Relaxed structures: Fm-3m SrTe(100) on F-43m CdTe(100)

2 cells of SrTe(100) on 2 of CdTe(100), with [010] along [001]; the film is strained by −2.3% and −2.3% in the plane and +0.8% along its normal. The learned potential PET-MAD placed the film on the substrate, for up to three pairs of terminations. DFT then relaxed up to 6 Å on each side of the interface, with the rest of the substrate held and the rest of the film rigid, and the same atoms of each slab alone.

The slab of F-43m CdTe(100) alone (14 Cd and 14 Te atoms), relaxed in r2SCAN+rVV10:
28
Lattice="4.6152 4.6152 0 -4.6152 4.6152 0 0 0 33.6" pbc="T T F"
Cd 2.305 2.304 6.932
Te -0.323 2.311 6.968
Te 0.319 6.923 6.964
Cd 0 0.001 8.644
Cd 0 4.618 8.648
Te -2.309 4.63 10.294
Te 2.308 4.602 10.294
Cd -2.308 2.308 11.919
Cd 2.308 2.308 11.919
Te 0 2.308 13.551
Te 0 6.923 13.551
Cd 0 0 15.183
Cd 0 4.615 15.183
Te -2.308 4.615 16.814
Te 2.308 4.615 16.814
Cd -2.308 2.308 18.446
Cd 2.308 2.308 18.446
Te 0 2.308 20.078
Te 0 6.923 20.078
Cd 0 0 21.71
Cd 0 4.615 21.71
Te -2.295 4.609 23.334
Te 2.293 4.611 23.333
Cd 2.302 2.302 24.98
Cd 2.307 6.915 24.983
Te -0.003 1.988 26.663
Cd -0.014 4.619 26.668
Te -0.005 7.248 26.653

The slab of F-43m CdTe(100) alone (14 Cd and 14 Te atoms), relaxed in r2SCAN+rVV10:
28
Lattice="4.6152 4.6152 0 -4.6152 4.6152 0 0 0 38.4" pbc="T T F"
Te -0.024 2.299 7.444
Cd 0.002 0.595 9.515
Cd 0.013 4.02 9.505
Te -2.304 4.622 11.029
Te 2.309 4.622 11.04
Cd -2.283 6.926 12.684
Cd 2.286 6.935 12.686
Te 0 2.308 14.307
Te 0 6.923 14.307
Cd 0 0 15.938
Cd 0 4.615 15.938
Te -2.308 4.615 17.57
Te 2.308 4.615 17.57
Cd -2.308 2.308 19.202
Cd 2.308 2.308 19.202
Te 0 2.308 20.834
Te 0 6.923 20.834
Cd 0 0 22.465
Cd 0 4.615 22.465
Te -2.308 4.615 24.097
Te 2.308 4.615 24.097
Cd 2.308 2.328 25.722
Cd 2.31 6.902 25.722
Te 0.001 2.303 27.366
Te 0.001 6.92 27.363
Cd -4.013 4.609 28.902
Cd -0.601 4.612 28.898
Te -2.305 4.614 30.957
